Relaxed structures: Cmcm TiSi2(010) on Pm-3m CsHgF3(100)

8 cells of TiSi2(010) on 5 of CsHgF3(100), with [101] along [012]; the film is strained by +2.6% and +1.5% in the plane and −0.9% along its normal. The learned potential PET-MAD placed the film on the substrate, for up to three pairs of terminations. DFT then relaxed up to 6 Å on each side of the interface, with the rest of the substrate held and the rest of the film rigid, and the same atoms of each slab alone.

The strained slab of Cmcm TiSi2(010) alone (64 Si and 32 Ti atoms), relaxed in r2SCAN+rVV10:
96
Lattice="4.5725 9.145 0 -9.145 4.5725 0 0 0 25.6" pbc="T T F"
Si -2.348 2.404 7.15
Si 1.081 3.548 7.149
Si -6.921 4.691 7.149
Si -3.493 5.834 7.15
Si 3.366 8.12 7.15
Si -4.635 9.263 7.149
Si -1.205 10.408 7.15
Si -0.063 1.261 7.206
Si -4.636 3.548 7.207
Si -1.205 4.69 7.207
Si 2.223 5.833 7.206
Si -5.778 6.978 7.206
Si -0.063 6.976 7.15
Si -2.35 8.121 7.207
Si 1.081 9.264 7.207
Si -3.492 11.55 7.206
Ti -2.921 4.119 9.252
Ti 0.509 5.262 9.253
Ti -7.493 6.405 9.252
Ti -4.064 7.549 9.253
Ti -0.634 8.692 9.252
Ti 2.795 9.835 9.253
Ti -5.207 10.978 9.252
Ti -1.777 12.121 9.253
Si -0.634 2.976 9.66
Si -5.207 5.263 9.66
Si -1.777 6.406 9.661
Si 1.652 7.549 9.661
Si -6.35 8.692 9.66
Si -2.92 9.835 9.66
Si 0.509 10.978 9.66
Si -4.064 13.264 9.66
Si -2.349 2.405 11.313
Si 1.081 3.548 11.313
Si -6.922 4.691 11.313
Si -3.492 5.834 11.313
Si -0.063 6.977 11.314
Si 3.367 8.12 11.313
Si -4.635 9.263 11.313
Si -1.206 10.406 11.313
Ti -0.063 1.261 11.929
Ti -4.635 3.548 11.929
Ti -1.206 4.691 11.929
Ti 2.224 5.834 11.929
Ti -5.778 6.977 11.929
Ti -2.349 8.12 11.929
Ti 1.081 9.263 11.929
Ti -3.492 11.55 11.929
Si -0.638 2.978 13.909
Si -2.922 4.122 13.901
Si -5.21 5.264 13.909
Si 0.507 5.265 13.901
Si -7.495 6.408 13.901
Si -1.781 6.407 13.909
Si -4.065 7.551 13.901
Si 1.649 7.55 13.909
Si -6.353 8.694 13.909
Si -0.636 8.694 13.901
Si -2.924 9.837 13.909
Si 2.794 9.837 13.901
Si -5.208 10.98 13.901
Si 0.506 10.98 13.909
Si -1.779 12.124 13.901
Si -4.067 13.266 13.909
Ti -2.349 2.404 15.861
Ti 1.08 3.547 15.861
Ti -6.922 4.69 15.861
Ti -3.493 5.833 15.861
Ti -0.063 6.976 15.861
Ti 3.366 8.12 15.861
Ti -4.636 9.263 15.861
Ti -1.206 10.406 15.861
Si -0.062 1.262 16.476
Si -4.635 3.549 16.476
Si -1.205 4.692 16.476
Si 2.224 5.835 16.476
Si -5.778 6.978 16.476
Si -2.348 8.121 16.476
Si 1.081 9.264 16.476
Si -3.491 11.55 16.476
Si -2.92 4.119 18.195
Si 0.51 5.262 18.195
Si -7.492 6.405 18.195
Si -4.063 7.549 18.195
Si -0.633 8.692 18.195
Si 2.796 9.835 18.195
Si -5.206 10.978 18.195
Si -1.776 12.121 18.195
Ti -0.633 2.976 18.355
Ti -5.206 5.262 18.355
Ti -1.776 6.405 18.355
Ti 1.653 7.548 18.355
Ti -6.349 8.691 18.355
Ti -2.919 9.835 18.355
Ti 0.51 10.978 18.355
Ti -4.062 13.264 18.355
